Relaxed surfaces of PbSc2S4 (Pnma)

Miller indices refer to the conventional cell with roughly a = 11.7 Å, b = 3.8 Å, c = 13.7 Å. A slab's termination, or an adsorbate's site, needn't be the most stable one. Unless it was free, the lattice is the bulk crystal's, which may come from another functional.

A (100) slab (4 Pb, 16 S and 8 Sc atoms), relaxed in r2SCAN:
28
Lattice="3.7675 0 0 0 13.714 0 0 0 26.4911" pbc="T T F"
Pb 2.826 2.569 7.88
S 0.942 4.627 7.948
S 0.942 0.267 8.85
S 2.826 7.877 9.2
Sc 2.826 5.468 9.639
Sc 2.826 12.414 9.631
S 0.942 10.802 10.079
S 2.826 2.905 10.604
Sc 0.942 8.302 10.796
Sc 0.942 1.328 11.313
S 0.942 5.829 11.328
S 2.826 13.378 11.865
S 2.826 9.001 12.705
Pb 0.942 11.237 13.031
Pb 2.826 4.38 13.46
S 0.942 2.144 13.787
S 0.942 6.521 14.627
Sc 2.826 8.185 15.179
S 2.826 12.686 15.163
Sc 2.826 1.445 15.695
S 0.942 9.762 15.888
S 2.826 3.945 16.412
Sc 0.942 5.557 16.86
Sc 0.942 12.325 16.852
S 0.942 1.02 17.292
S 2.826 7.124 17.641
S 2.826 11.484 18.543
Pb 0.942 9.426 18.612

A (001) slab (4 Pb, 16 S and 8 Sc atoms), relaxed in r2SCAN:
28
Lattice="3.7675 0 0 0 11.7531 0 0 0 27.6798" pbc="T T F"
S 2.826 0.217 7.421
S 0.942 3.483 8.28
Pb 2.826 9.414 8.297
Sc 0.942 1.032 8.879
Sc 2.826 4.967 9.04
S 0.942 6.786 9.204
S 0.942 10.342 10.057
S 2.826 1.379 10.793
S 2.826 4.858 11.492
Sc 0.942 6.609 11.756
Sc 2.826 10.819 11.885
S 2.826 8.274 12.513
Pb 0.942 2.605 12.625
S 0.942 11.487 13.411
S 0.942 5.61 14.269
Pb 0.942 8.482 15.054
S 2.826 2.397 15.167
Sc 2.826 4.942 15.795
Sc 0.942 0.732 15.924
S 2.826 10.735 16.188
S 2.826 7.255 16.887
S 0.942 4.466 17.623
S 0.942 0.909 18.476
Sc 2.826 10.844 18.64
Sc 0.942 6.908 18.801
Pb 2.826 3.538 19.383
S 0.942 9.36 19.4
S 2.826 6.094 20.259
